Relaxed point defects in InLiSeS15Mg14 (Cm)

Each is one defect in a periodic cell, named by the atoms that it adds and removes. Nearby atoms may have rearranged, and its site needn't be the most stable one. Unless it was free, the lattice is the bulk crystal's, which may come from another functional.

In in place of one S atom (In5Li4Mg56S59Se4, charge +1), loosely relaxed in r2SCAN:
128
Lattice="8.0376 -8.0418 0.0047 8.0376 8.0418 0.0047 0.0135 0 22.6665" pbc="T T T"
S 10.017 -4.033 1.443
Se 9.895 -0.017 1.355
Se 6.096 -3.72 1.512
In 5.965 -0.42 1.493
Se 2.163 -0.014 1.452
S 14.052 0.041 1.466
Se 6.098 3.875 1.486
S 10.014 4.018 1.461
Mg 6.019 -6.017 2.912
Mg 10.027 -5.958 2.933
Mg 9.988 -2.046 2.872
Mg 14.027 -1.976 2.896
Mg 9.995 2.013 2.868
Mg 9.989 5.943 2.953
Mg 5.928 2.098 3.299
Mg 5.861 -2.242 3.637
S 8.011 -6.013 4.32
S 12.005 -1.998 4.286
S 12.018 2 4.286
S 7.969 6.015 4.323
S 8.054 2.01 4.399
S 8.089 -2.051 4.466
S 3.875 2.015 4.484
S 3.74 -2.08 4.618
Mg 12.033 -0.007 5.725
Mg 16.035 -0.004 5.742
Mg 8.058 -4.086 5.848
Mg 11.994 -3.944 5.802
Mg 8.059 0.002 5.831
Mg 8.007 4.046 5.801
Mg 3.899 0.008 5.904
Mg 11.929 3.874 5.888
S 5.985 -4.048 7.144
S 6 -0.003 7.149
S 14.029 -0.001 7.137
S 10.035 -4.017 7.235
S 1.888 0.01 7.239
S 10.07 0.001 7.187
S 5.983 4.032 7.153
S 9.95 3.974 7.262
Mg 10.021 -6.025 8.642
Mg 6.005 -2.025 8.567
Mg 10.039 -1.997 8.617
Mg 14.041 -1.998 8.581
Mg 6.003 2.019 8.575
Mg 14.044 1.987 8.588
Mg 10.006 6.021 8.622
Mg 10.013 1.97 8.65
S 7.999 -6.022 9.994
S 4.007 -2.013 9.967
S 8.01 -2.01 9.968
S 12.051 -2.005 9.995
S 4.014 2.01 9.987
S 7.991 1.995 9.995
S 12.048 2.008 9.994
S 7.995 6.03 9.992
Mg 4.023 -4.017 11.391
Mg 8.032 -4.01 11.394
Mg 12.064 -4.018 11.402
Mg 4.027 -0.005 11.383
Mg 8.021 -0.014 11.393
Mg 12.061 0.001 11.404
Mg 16.069 0.003 11.393
Mg 8.026 4.017 11.391
S 6.031 -4.003 12.792
S 10.046 -4.013 12.786
S 2.014 0.004 12.764
S 6.026 -0.003 12.788
S 10.039 0.003 12.776
S 14.072 0.007 12.79
S 6.033 4.017 12.799
S 10.044 4.025 12.78
Mg 6.06 -6.024 14.175
Mg 2.029 -1.999 14.169
Mg 6.048 -1.998 14.196
Mg 10.063 -1.999 14.185
Mg 2.03 2.009 14.171
Mg 6.056 2.002 14.189
Mg 10.062 2.011 14.178
Mg 6.064 6.04 14.178
S 8.066 -6.042 15.583
S 4.034 -1.991 15.581
S 8.058 -1.988 15.596
S 12.088 -1.995 15.564
S 4.042 2 15.573
S 8.064 2.012 15.595
S 12.084 2.019 15.563
S 8.071 6.059 15.586
Mg 4.059 -4.014 16.941
Mg 4.077 4.027 16.927
Mg 8.078 -4.018 16.95
Mg 0.038 0.009 17.003
Mg 4.045 0.008 16.987
Mg 8.088 0.012 17.01
Mg 12.139 0.014 16.953
Mg 8.091 4.04 16.958
S 6.064 -4.072 18.345
S 10.107 -4.022 18.318
S 6.076 4.088 18.344
S 2.052 0.014 18.431
S 6.05 0.009 18.402
S 10.149 0.023 18.362
S 14.105 0.012 18.432
S 10.104 4.046 18.362
Mg 6.103 -2.063 19.703
Mg 10.207 -2.015 19.697
Mg 10.177 2.034 19.738
Mg 6.085 2.081 19.704
Mg 6.083 -6.018 19.817
Mg 10.049 -5.97 19.755
Mg 6.093 6.038 19.814
Mg 10.068 6.015 19.776
S 8.172 -2.151 20.97
S 8.132 2.137 21.02
S 4.058 2.089 21.121
S 4.088 -2.018 21.161
S 12.128 -1.979 21.244
S 8.083 -5.998 21.255
S 12.125 2.026 21.268
S 8.093 6.013 21.252
Li 3.566 0.054 22.084
In 7.898 -0.01 22.209
Li 8.166 -3.947 22.571
Li 8.144 3.969 22.59
In 12.039 -4.003 22.656
Li 12.076 0.01 22.651
In 16.07 0.003 22.659
In 12.015 4.051 22.667

In in place of one S atom (In5Li4Mg56S59Se4, charge +3), loosely relaxed in r2SCAN:
128
Lattice="8.0376 -8.0418 0.0047 8.0376 8.0418 0.0047 0.0135 0 22.6665" pbc="T T T"
In 12.025 -3.996 0.027
In 15.966 0.008 0.027
In 12.02 3.993 0.028
In 4.87 -0.001 0.228
Se 6.149 -3.951 1.419
Se 2.264 0.011 1.364
Se 6.15 3.976 1.428
S 10.033 -4.028 1.459
Se 9.944 0.014 1.451
S 14.024 0.018 1.474
S 10.032 4.048 1.462
Mg 10.06 -2.072 2.946
Mg 10.077 -5.945 2.958
Mg 14.085 -1.947 2.957
Mg 14.083 1.984 2.96
Mg 10.051 2.098 2.952
Mg 10.079 5.971 2.957
Mg 6.048 -2.367 3.346
Mg 6.04 2.429 3.383
S 8.065 -6.018 4.308
S 12.072 -2.002 4.316
S 12.068 2.02 4.316
S 8.067 6.034 4.309
S 3.986 -1.982 4.406
S 8.113 -2.014 4.415
S 3.975 2.01 4.418
S 8.11 2.038 4.426
Mg 8.085 -4.059 5.84
Mg 12.037 -3.958 5.846
Mg 0.029 0.008 5.767
Mg 12.074 0.009 5.779
Mg 12.052 3.985 5.831
Mg 4.02 0.01 5.885
Mg 8.087 0.008 5.861
Mg 8.097 4.083 5.852
S 6.046 -4.026 7.147
S 14.091 0.001 7.134
S 6.046 4.03 7.143
S 10.062 -4.017 7.216
S 1.998 0 7.192
S 6.057 -0.001 7.18
S 10.099 0 7.192
S 10.08 4.025 7.213
Mg 6.054 -6.045 8.587
Mg 2.032 -2.005 8.632
Mg 6.055 -2.024 8.606
Mg 10.075 -2 8.638
Mg 2.028 2.007 8.628
Mg 6.056 2.023 8.602
Mg 10.08 2.003 8.632
Mg 6.054 6.046 8.588
S 8.05 -6.034 9.987
S 4.051 -2.021 9.989
S 8.056 -2.019 9.992
S 12.097 -2.018 9.991
S 4.05 2.008 9.982
S 8.058 2.007 9.986
S 12.098 2.005 9.991
S 8.05 6.02 9.987
Mg 4.057 -4.034 11.403
Mg 8.062 -4.029 11.404
Mg 0.032 -0.008 11.383
Mg 4.047 -0.006 11.387
Mg 8.055 -0.005 11.396
Mg 12.102 -0.007 11.398
Mg 4.056 4.016 11.4
Mg 8.063 4.012 11.402
S 6.061 -4.035 12.816
S 10.078 -4.036 12.8
S 2.04 -0.01 12.79
S 6.045 -0.009 12.793
S 10.078 -0.01 12.776
S 14.112 -0.011 12.797
S 6.061 4.012 12.813
S 10.077 4.013 12.801
Mg 6.087 -6.057 14.186
Mg 2.044 -2.019 14.178
Mg 6.049 -2.012 14.179
Mg 10.086 -2.012 14.168
Mg 2.044 1.996 14.18
Mg 6.048 1.992 14.181
Mg 10.087 1.99 14.17
Mg 6.086 6.033 14.184
S 8.091 -6.061 15.638
S 4.043 -2.023 15.623
S 8.067 -2.001 15.583
S 12.104 -1.995 15.583
S 4.043 2.004 15.625
S 8.067 1.982 15.583
S 12.104 1.977 15.585
S 8.091 6.043 15.637
Mg 4.078 -4.068 16.935
Mg 8.059 -4.007 16.927
Mg 8.057 3.989 16.926
Mg 4.079 4.051 16.935
Mg 0.034 -0.009 17.028
Mg 4.064 -0.01 16.972
Mg 8.094 -0.01 16.971
Mg 12.118 -0.009 16.981
S 6.074 -4.057 18.396
S 10.082 -3.921 18.352
S 6.061 -0.005 18.406
S 10.106 -0.005 18.411
S 10.079 3.914 18.352
S 6.073 4.049 18.398
S 2.091 -0.005 18.538
S 14.1 -0.006 18.467
Mg 10.035 -5.876 19.642
Mg 10.033 5.867 19.645
Mg 6.088 -2.04 19.699
Mg 6.084 2.031 19.7
Mg 6.079 -6.03 19.81
Mg 10.102 -1.972 19.798
Mg 10.096 1.964 19.796
Mg 6.08 6.022 19.813
S 8.147 -6.044 21.23
S 8.042 -2.063 21.177
S 12.099 -2.02 21.245
S 4.045 -1.949 21.212
Li 2.422 -0.003 21.25
S 4.046 1.948 21.214
S 12.096 2.018 21.242
S 8.038 2.069 21.178
S 8.147 6.052 21.235
In 7.986 0.002 22.497
Li 8.197 -4.019 22.588
Li 12.07 0.001 22.619
Li 8.194 4.029 22.593

In in place of one S atom (In5Li4Mg56S59Se4, charge -1, atomic moments summing to 0.8 μB), relaxed in r2SCAN:
128
Lattice="8.0376 -8.0418 0.0047 8.0376 8.0418 0.0047 0.0135 0 22.6665" pbc="T T T"
In 4.042 -4.015 0
S 10.063 -4.027 1.45
Se 2.038 0 1.386
Se 10.062 0 1.387
Se 6.158 -4.05 1.471
In 5.569 -0.002 1.538
S 13.985 -0.001 1.459
Se 6.158 4.048 1.471
S 10.063 4.026 1.45
Mg 10.083 -5.974 2.913
Mg 10.039 -2.024 2.874
Mg 14.061 -1.932 2.938
Mg 14.061 1.93 2.938
Mg 10.039 2.023 2.874
Mg 10.083 5.973 2.913
Mg 5.988 -2.119 3.188
Mg 5.988 2.117 3.187
S 8.051 -6.043 4.335
S 12.047 -1.988 4.349
S 12.046 1.986 4.349
S 8.05 6.041 4.335
S 8.107 -2.078 4.423
S 8.106 2.076 4.422
S 3.915 -2.089 4.505
S 3.915 2.087 4.505
Mg 0.027 -0.001 5.736
Mg 8.063 -0.001 5.724
Mg 8.065 -4.076 5.794
Mg 12.027 -3.934 5.826
Mg 4.003 -0.001 5.775
Mg 12.047 -0.001 5.753
Mg 12.027 3.932 5.826
Mg 8.065 4.074 5.794
S 6.048 -0.001 7.148
S 6.036 -4.055 7.184
S 10.038 -4.007 7.244
S 1.996 -0.001 7.202
S 10.055 -0.001 7.186
S 14.077 -0.001 7.154
S 10.037 4.005 7.244
S 6.036 4.053 7.183
Mg 6.042 -2.016 8.543
Mg 6.042 2.015 8.543
Mg 2.023 -2.008 8.589
Mg 10.044 -1.989 8.6
Mg 14.081 -1.988 8.581
Mg 2.023 2.006 8.589
Mg 10.044 1.987 8.601
Mg 14.081 1.987 8.582
S 8.045 -6.035 9.991
S 4.044 -2.011 9.972
S 8.03 -2.006 9.986
S 12.071 -2.003 9.987
S 4.044 2.01 9.973
S 8.03 2.005 9.986
S 12.071 2.002 9.987
S 8.045 6.034 9.991
Mg 4.04 -4.022 11.372
Mg 8.051 -4.019 11.378
Mg 0.02 -0.001 11.38
Mg 4.045 -0.001 11.367
Mg 8.04 0 11.383
Mg 12.075 -0.001 11.389
Mg 4.04 4.021 11.372
Mg 8.051 4.018 11.378
S 6.046 -4.017 12.778
S 10.065 -4.021 12.774
S 2.036 0 12.764
S 6.039 0 12.78
S 10.058 0 12.77
S 14.086 0 12.78
S 6.046 4.017 12.778
S 10.064 4.021 12.774
Mg 6.056 -6.031 14.175
Mg 2.036 -2.007 14.173
Mg 6.048 -2.006 14.185
Mg 10.065 -2.007 14.179
Mg 2.036 2.007 14.173
Mg 6.048 2.005 14.185
Mg 10.065 2.006 14.179
Mg 6.056 6.03 14.175
S 8.063 -6.043 15.566
S 4.039 -2.004 15.57
S 8.057 -1.995 15.571
S 12.082 -2.01 15.557
S 4.038 2.004 15.57
S 8.057 1.995 15.571
S 12.082 2.01 15.557
S 8.063 6.043 15.565
Mg 4.046 -4.022 16.967
Mg 8.063 -4.017 16.958
Mg 0.021 0 16.994
Mg 4.043 0 16.996
Mg 8.068 0 17.022
Mg 12.101 0 16.967
Mg 4.046 4.022 16.967
Mg 8.063 4.017 16.958
S 6.059 -4.045 18.336
S 10.067 -4.018 18.329
S 6.059 4.046 18.336
S 10.067 4.019 18.328
S 2.031 0 18.387
S 6.038 0 18.389
S 10.118 0 18.358
S 14.083 0 18.391
Mg 6.044 -6.018 19.795
Mg 10.027 -5.996 19.768
Mg 6.099 -2.047 19.779
Mg 10.108 -2.014 19.774
Mg 6.099 2.048 19.778
Mg 10.108 2.015 19.774
Mg 6.044 6.018 19.795
Mg 10.027 5.996 19.768
S 4.022 -2.08 21.097
S 8.12 -2.102 21.077
S 4.022 2.08 21.096
S 8.12 2.101 21.077
S 8.037 -6.021 21.194
S 12.097 -2.006 21.205
S 12.097 2.005 21.205
S 8.037 6.021 21.194
Li 3.783 0 22.203
Li 8.175 -3.987 22.567
In 7.772 0 22.57
Li 12.086 0 22.607
In 15.981 0 22.65
Li 8.175 3.986 22.567
In 4.056 4.013 22.667

In in place of one S atom (In5Li4Mg56S59Se4, charge -3), loosely relaxed in r2SCAN:
128
Lattice="8.0376 -8.0418 0.0047 8.0376 8.0418 0.0047 0.0135 0 22.6665" pbc="T T T"
In 7.828 -7.641 0.047
In 4.172 -4.127 0.049
In 8.001 -0.119 0.009
Li 8.151 3.928 0.084
In 4.135 4.09 0.056
S 10.081 -4.094 1.435
Se 6.307 -4.155 1.486
Se 2.214 -0.12 1.525
S 5.975 -0.102 1.454
Se 10.119 -0.098 1.46
S 10.15 3.893 1.518
Se 6.158 3.939 1.637
S 13.663 -0.156 1.834
Mg 10.066 -2.166 2.92
Mg 6.036 -2.063 2.893
Mg 2.034 1.951 2.869
Mg 10.076 1.956 2.949
Mg 10.095 5.898 2.918
Mg 5.992 1.816 2.954
Mg 14.042 1.845 2.998
Mg 14.02 -2.056 3.115
S 8.069 -6.066 4.379
S 4.065 -2.085 4.395
S 8.042 -2.067 4.357
S 4.008 1.946 4.407
S 8.036 1.937 4.367
S 8.088 5.952 4.413
S 11.968 -2.12 4.499
S 12.026 1.988 4.458
Mg 8.018 -4.065 5.747
Mg 4 -0.067 5.744
Mg 8.042 -0.064 5.741
Mg 8.057 7.999 5.727
Mg 12.027 -0.052 5.765
Mg 3.992 3.92 5.817
Mg 8.021 3.946 5.756
Mg 12.049 3.99 5.803
S 10.003 -4.054 7.212
S 6.027 -4.035 7.2
S 1.999 -0.015 7.178
S 6.025 -0.02 7.164
S 10.02 -0.02 7.198
S 14.066 -0.018 7.162
S 6.024 3.99 7.202
S 10.02 4.007 7.198
Mg 10.004 -6.058 8.583
Mg 6.009 -2.013 8.567
Mg 10.012 -2.029 8.572
Mg 14.047 -2.016 8.565
Mg 6.013 1.98 8.574
Mg 10.018 1.996 8.568
Mg 14.046 1.988 8.567
Mg 10.015 6.03 8.563
S 7.999 -6.005 9.987
S 3.987 -1.974 9.951
S 8.008 -1.993 9.98
S 12.027 -1.995 9.962
S 3.988 2.003 9.957
S 8.02 2.022 9.979
S 12.027 2.039 9.964
S 8.016 6.075 9.969
Mg 8.021 -8.003 11.395
Mg 7.971 -3.991 11.405
Mg 11.997 -4.02 11.353
Mg 3.987 0.019 11.395
Mg 7.996 0.014 11.385
Mg 12.006 0.026 11.36
Mg 8.043 4.061 11.356
Mg 12.008 4.067 11.36
S 14.019 0.09 12.725
S 6.002 4.046 12.661
S 9.999 -3.997 12.751
S 5.942 -3.898 12.764
S 5.997 0.031 12.773
S 1.984 0.051 12.782
S 10.005 0.058 12.757
S 10.028 4.107 12.774
Mg 14.019 -1.975 14.051
Mg 6.057 2.08 14.136
Mg 13.958 2.119 14.148
Mg 10.015 -5.991 14.246
Mg 9.969 -1.979 14.156
Mg 10.004 2.085 14.174
Mg 1.988 -1.921 14.262
Mg 5.923 -1.928 14.286
S 12.035 -1.871 15.417
S 7.922 5.97 15.45
S 7.917 -5.932 15.467
S 4.071 2.187 15.469
S 7.991 -1.972 15.564
S 8.023 2.051 15.57
S 11.983 2.148 15.569
S 3.94 -1.81 15.708
Mg 15.896 0.005 16.839
Mg 12.187 -3.842 16.871
Mg 11.938 0.075 16.925
Mg 8.061 -4.025 17.023
Mg 8.022 0.031 17
Mg 8.065 4.08 17.034
Mg 3.94 -3.878 17.058
Mg 3.948 0.387 17.205
S 10.179 -3.659 18.167
S 6.005 -3.958 18.321
S 13.874 -0.051 18.294
S 6.094 0.041 18.432
S 10.013 0.062 18.386
S 6.058 4.054 18.393
S 10.013 3.948 18.484
In 1.709 -0.022 18.695
Mg 2.664 2.39 19.445
Mg 6.156 -6.053 19.619
Mg 5.974 -2.006 19.809
Mg 10.047 -1.913 19.833
Mg 10.165 1.967 19.889
Mg 6.176 2.052 19.85
Mg 6.119 6.074 19.862
S 8.465 -6.062 20.247
Mg 9.866 5.818 20.187
S 8.021 -2.131 21.197
S 12.054 -1.982 21.221
S 12.243 1.926 21.194
S 4.033 -2.138 21.289
S 8.154 1.953 21.292
S 4.225 2.097 21.294
S 7.848 5.904 21.516
Li 8.3 -4.412 22.328
Li 4.056 -0.038 22.542
Li 12.226 -0.036 22.654

In in place of one S atom (In5Li4Mg56S59Se4, charge +2, atomic moments summing to 0.5 μB), loosely relaxed in r2SCAN:
128
Lattice="8.0376 -8.0418 0.0047 8.0376 8.0418 0.0047 0.0135 0 22.6665" pbc="T T T"
In 12.029 -4.008 0.031
In 12.03 4 0.032
In 15.887 0.002 0.056
In 5.03 -0.022 0.554
Se 6.149 -3.961 1.431
Se 2.07 -0.002 1.405
Se 9.942 0 1.395
Se 6.152 3.961 1.431
S 10.033 -4.032 1.464
S 13.931 0 1.491
S 10.034 4.03 1.464
Mg 10.015 -2.047 2.91
Mg 10.02 2.045 2.912
Mg 10.023 -5.962 2.951
Mg 14.04 -1.976 2.96
Mg 14.043 1.977 2.96
Mg 10.021 5.959 2.953
Mg 5.968 -2.215 3.219
Mg 5.977 2.227 3.229
S 8.02 -6.021 4.327
S 12.021 -2.008 4.318
S 12.025 2.006 4.32
S 8.017 6.021 4.327
S 3.937 -2 4.414
S 8.039 -2.006 4.372
S 3.941 1.996 4.409
S 8.046 2.008 4.376
Mg 8.037 -4.039 5.805
Mg 12.025 -3.978 5.809
Mg 8.056 -0.001 5.826
Mg 12.047 -0.001 5.766
Mg 16.075 0 5.771
Mg 8.039 4.042 5.809
Mg 12.026 3.975 5.812
Mg 3.989 -0.001 5.864
S 14.062 0 7.141
S 6.016 -4.025 7.154
S 10.034 -4.014 7.185
S 1.974 0.001 7.194
S 6.033 0 7.174
S 10.065 -0.001 7.181
S 6.015 4.025 7.153
S 10.035 4.014 7.188
Mg 10.053 -6.023 8.611
Mg 6.041 -2.02 8.595
Mg 10.065 -2.005 8.611
Mg 14.077 -2.001 8.585
Mg 6.041 2.02 8.595
Mg 10.065 2.004 8.612
Mg 14.077 2.001 8.586
Mg 10.054 6.025 8.611
S 8.042 -6.025 9.981
S 4.035 -2.016 9.981
S 8.051 -2.012 9.982
S 12.08 -2.012 9.988
S 4.034 2.017 9.981
S 8.05 2.012 9.982
S 12.08 2.012 9.989
S 8.042 6.026 9.981
Mg 4.057 -4.023 11.4
Mg 8.069 -4.019 11.396
Mg 0.035 0 11.374
Mg 4.048 0.001 11.383
Mg 8.067 0 11.387
Mg 12.098 0 11.397
Mg 4.057 4.024 11.4
Mg 8.069 4.02 11.396
S 6.069 -4.021 12.806
S 10.08 -4.024 12.801
S 2.041 0 12.783
S 6.058 0 12.783
S 10.081 0 12.784
S 14.114 0 12.792
S 6.069 4.022 12.806
S 10.08 4.024 12.801
Mg 6.105 -6.042 14.185
Mg 2.058 -2.004 14.184
Mg 6.076 -2 14.183
Mg 10.1 -2.004 14.183
Mg 2.058 2.005 14.183
Mg 6.075 2 14.182
Mg 10.1 2.004 14.182
Mg 6.105 6.042 14.186
S 8.105 -6.051 15.633
S 4.067 -2.001 15.605
S 8.087 -1.999 15.597
S 12.125 -2 15.581
S 4.067 2.002 15.605
S 8.087 1.998 15.595
S 12.125 1.999 15.581
S 8.105 6.05 15.634
Mg 4.108 -4.036 16.939
Mg 4.106 4.036 16.941
Mg 8.092 -4.009 16.961
Mg 0.073 0 17.042
Mg 4.093 0 16.989
Mg 8.111 0 16.995
Mg 12.158 0 16.971
Mg 8.09 4.007 16.961
S 6.091 -4.036 18.399
S 10.128 -3.985 18.362
S 6.084 0 18.422
S 10.152 -0.001 18.382
S 6.089 4.033 18.399
S 10.129 3.983 18.358
S 2.122 0 18.522
S 14.128 -0.001 18.459
Mg 10.1 -5.922 19.728
Mg 10.096 5.92 19.722
Mg 6.116 -6.017 19.811
Mg 6.127 -2.029 19.756
Mg 10.16 -1.991 19.761
Mg 6.125 2.027 19.758
Mg 10.16 1.989 19.758
Mg 6.115 6.015 19.811
S 8.143 -2.115 21.108
S 8.144 2.119 21.107
S 8.149 -6.056 21.242
S 12.135 -2.035 21.233
S 12.134 2.029 21.232
S 8.149 6.057 21.241
S 4.104 -1.909 21.302
S 4.105 1.9 21.305
Li 2.534 -0.004 21.542
In 7.948 0.004 22.413
Li 8.199 -4.013 22.575
Li 12.037 -0.003 22.602
Li 8.201 4.015 22.575

In in place of one S atom (In5Li4Mg56S59Se4, charge -2, atomic moments summing to 0.4 μB), relaxed in r2SCAN:
128
Lattice="8.0376 -8.0418 0.0047 8.0376 8.0418 0.0047 0.0135 0 22.6665" pbc="T T T"
In 4.099 -4.092 0.029
In 8.003 -0.1 0.025
Li 12.207 -0.023 0.009
Li 8.139 3.996 0.066
In 4.097 4.079 0.104
Se 6.242 -4.122 1.438
S 10.04 -4.099 1.447
Se 2.099 -0.089 1.474
S 5.971 -0.083 1.455
Se 10.12 -0.083 1.471
S 10.12 3.934 1.506
Se 6.153 3.96 1.619
S 13.742 -0.139 1.797
Mg 10.054 -2.16 2.932
Mg 6.031 -2.049 2.898
Mg 2.022 1.946 2.889
Mg 10.069 1.986 2.947
Mg 10.069 5.944 2.913
Mg 6.002 1.839 2.959
Mg 14.027 1.871 2.985
Mg 14.03 -2.036 3.112
S 8.048 -6.054 4.368
S 4.048 -2.068 4.368
S 8.031 -2.066 4.353
S 4.007 1.942 4.391
S 8.038 1.949 4.364
S 12.022 1.991 4.439
S 8.082 5.956 4.416
S 11.974 -2.109 4.478
Mg 8.043 -0.058 5.743
Mg 8.051 8.008 5.728
Mg 8.018 -4.063 5.753
Mg 4.003 -0.065 5.75
Mg 12.027 -0.046 5.765
Mg 3.997 3.924 5.804
Mg 8.025 3.951 5.768
Mg 12.048 4 5.785
S 10.012 -4.056 7.2
S 6.02 -4.038 7.19
S 2 -0.02 7.175
S 6.027 -0.026 7.165
S 10.023 -0.026 7.194
S 14.064 -0.023 7.161
S 6.021 3.983 7.198
S 10.031 3.999 7.194
Mg 10.012 -6.059 8.576
Mg 6.013 -2.023 8.568
Mg 10.02 -2.036 8.572
Mg 14.048 -2.024 8.565
Mg 6.017 1.974 8.577
Mg 10.031 1.989 8.569
Mg 14.048 1.985 8.563
Mg 10.026 6.02 8.562
S 8.007 -6.011 9.98
S 3.996 -2 9.963
S 8.013 -2.01 9.981
S 12.032 -2.006 9.973
S 3.991 1.992 9.962
S 8.028 2.008 9.979
S 12.037 2.024 9.973
S 8.023 6.059 9.967
Mg 8.033 -8.013 11.375
Mg 7.98 -4.005 11.403
Mg 11.998 -4.033 11.358
Mg 3.991 0 11.388
Mg 8.008 -0.001 11.379
Mg 12.021 0.014 11.371
Mg 8.054 4.043 11.351
Mg 12.031 4.042 11.377
S 14.047 0.086 12.733
S 6.011 4.028 12.669
S 9.999 -4.018 12.771
S 5.969 -3.938 12.799
S 1.987 0.032 12.785
S 6.003 0.001 12.769
S 10.012 0.036 12.766
S 10.038 4.085 12.784
Mg 14.045 -1.983 14.029
Mg 6.054 2.047 14.116
Mg 5.973 -5.956 14.187
Mg 10.01 -6.012 14.238
Mg 9.97 -1.995 14.168
Mg 2.004 -1.944 14.245
Mg 10.021 2.059 14.173
Mg 5.943 -1.949 14.284
S 12.064 -1.852 15.401
S 4.07 2.169 15.474
S 7.94 5.934 15.472
S 7.963 -6.034 15.572
S 7.994 -2.029 15.593
S 8.019 2 15.56
S 12.002 2.137 15.581
S 3.95 -1.797 15.713
Mg 12.212 -3.827 16.824
Mg 15.78 -0.121 16.898
Mg 11.926 0.071 16.934
Mg 3.953 -3.881 17.037
Mg 8.022 -0.012 16.999
Mg 8.043 4.007 17.01
Mg 8.078 -4.078 17.094
Mg 4.047 0.374 17.188
S 10.227 -3.568 18.135
S 5.988 -3.969 18.345
S 13.834 -0.076 18.365
S 10.002 0.1 18.396
S 6.045 4.02 18.396
S 6.11 0.027 18.473
S 10.003 3.979 18.45
In 1.718 0.151 18.674
Mg 2.755 2.554 19.461
Mg 6.146 -6.057 19.659
Mg 5.99 -2.026 19.833
Mg 10.043 -1.868 19.846
Mg 6.198 2.042 19.884
Mg 10.15 2.007 19.886
Mg 6.055 6.023 19.886
S 8.519 -5.978 20.071
Mg 9.828 5.828 20.09
S 3.988 -2.095 21.244
S 8.027 -2.117 21.218
S 12.215 1.959 21.203
S 12.031 -2.001 21.259
S 8.163 1.98 21.319
S 4.233 2.089 21.317
S 7.866 5.956 21.445
Li 8.278 -4.423 22.344
Li 4.033 -0.033 22.592
In 7.772 -7.597 22.651

In in place of one Se atom (In5Li4Mg56S60Se3, charge +1), relaxed in r2SCAN:
128
Lattice="8.0376 -8.0418 0.0047 8.0376 8.0418 0.0047 0.0135 0 22.6665" pbc="T T T"
In 12.052 3.909 0.042
In 8.369 -7.7 0.243
In 3.063 -0.844 1.08
S 10.003 -4.03 1.399
S 6.008 -0.011 1.411
Se 6.107 4.016 1.44
Se 6.119 -4.034 1.466
Se 10.213 -0.061 1.452
S 14.133 0.033 1.467
S 10 3.892 1.472
Mg 9.907 -6 2.787
Mg 10.065 -2.132 2.944
Mg 14.098 -1.924 2.89
Mg 5.991 1.958 2.909
Mg 6.034 -1.984 2.957
Mg 10.025 1.944 2.982
Mg 14.019 1.914 2.96
Mg 10.171 5.525 3.254
S 3.902 1.875 4.195
S 8.026 -6.081 4.315
S 12.087 -2.054 4.315
S 8.051 -2.049 4.331
S 7.988 1.982 4.333
S 8.077 5.986 4.332
S 12.026 1.964 4.382
S 4.126 -2.102 4.502
Mg 8.039 -4.066 5.749
Mg 3.991 3.933 5.666
Mg 12.041 -0.071 5.772
Mg 3.992 -0.02 5.793
Mg 8.035 -0.038 5.759
Mg 7.987 3.974 5.786
Mg 8.053 8.007 5.765
Mg 12.11 3.907 5.884
S 10.058 -4.06 7.123
S 14.068 -0.039 7.146
S 5.965 3.972 7.126
S 6.084 -4.075 7.211
S 1.995 -0.02 7.176
S 6.022 -0.013 7.15
S 10.033 -0.034 7.159
S 10.023 3.989 7.155
Mg 10.043 -2.053 8.562
Mg 6.03 -2.026 8.579
Mg 14.08 1.949 8.606
Mg 2.005 2.001 8.58
Mg 6.014 1.988 8.581
Mg 10.032 1.976 8.58
Mg 6.006 5.99 8.557
Mg 10.033 6.002 8.585
S 8.045 -6.043 9.993
S 4.011 -2.019 9.967
S 8.04 -2.018 9.972
S 12.045 -2.02 9.971
S 4.011 2.011 9.979
S 8.024 2.006 9.972
S 12.047 1.999 9.969
S 8.015 6.018 9.966
Mg 8.031 -4.022 11.393
Mg 12.046 -4.019 11.398
Mg 4.014 -0.002 11.381
Mg 8.029 -0.004 11.383
Mg 12.041 -0.007 11.387
Mg 8.028 4.016 11.387
Mg 12.05 4.012 11.386
Mg 8.035 8.029 11.392
S 6.018 -4.004 12.791
S 10.037 -3.999 12.804
S 2.01 0.021 12.788
S 6.021 0.021 12.79
S 10.031 0.018 12.793
S 14.054 0.019 12.786
S 6.022 4.038 12.792
S 10.038 4.034 12.792
Mg 10.05 -6.009 14.207
Mg 2.008 -1.988 14.183
Mg 6.016 -1.99 14.19
Mg 10.03 -1.983 14.205
Mg 14.058 -1.986 14.193
Mg 6.024 2.034 14.199
Mg 10.028 2.025 14.202
Mg 14.05 2.028 14.199
S 8.027 -6 15.599
S 4.01 -1.972 15.604
S 8.014 -1.958 15.616
S 12.048 -1.964 15.599
S 8.022 2.046 15.632
S 12.036 2.047 15.612
S 4.025 2.064 15.624
S 8.035 6.077 15.588
Mg 8.023 -8.005 17.004
Mg 8.032 -3.985 16.983
Mg 12.066 -3.948 17.02
Mg 4.003 0.042 16.994
Mg 8.009 0.039 17.035
Mg 12.051 0.035 17.009
Mg 8.044 4.085 16.993
Mg 12.012 4.06 17.002
S 6.002 -3.995 18.385
S 10.034 -3.958 18.4
S 2.008 0.048 18.403
S 14.053 0.033 18.424
S 10.037 0.051 18.42
S 6.059 4.169 18.427
S 5.979 0.054 18.483
S 10.021 4.099 18.457
Mg 6.013 2.167 19.745
Mg 6.025 -6.001 19.799
Mg 9.989 -5.973 19.786
Mg 6.03 -2.03 19.759
Mg 10.05 -1.962 19.805
Mg 1.932 -1.917 19.839
Mg 10.002 2.059 19.803
Mg 14.159 -1.898 19.931
S 8.005 -5.875 21.164
S 12.056 -1.97 21.218
S 8.002 -1.945 21.204
S 3.995 2.034 21.188
S 12.025 1.996 21.194
S 7.988 2.077 21.232
S 3.98 -1.963 21.322
S 8.11 6.223 21.375
Li 5.146 0.118 21.851
Li 8.118 -3.954 22.55
In 12.056 -3.98 22.645
Li 12.29 0.01 22.603
Li 8.122 4.131 22.581
In 8.155 0.054 22.657
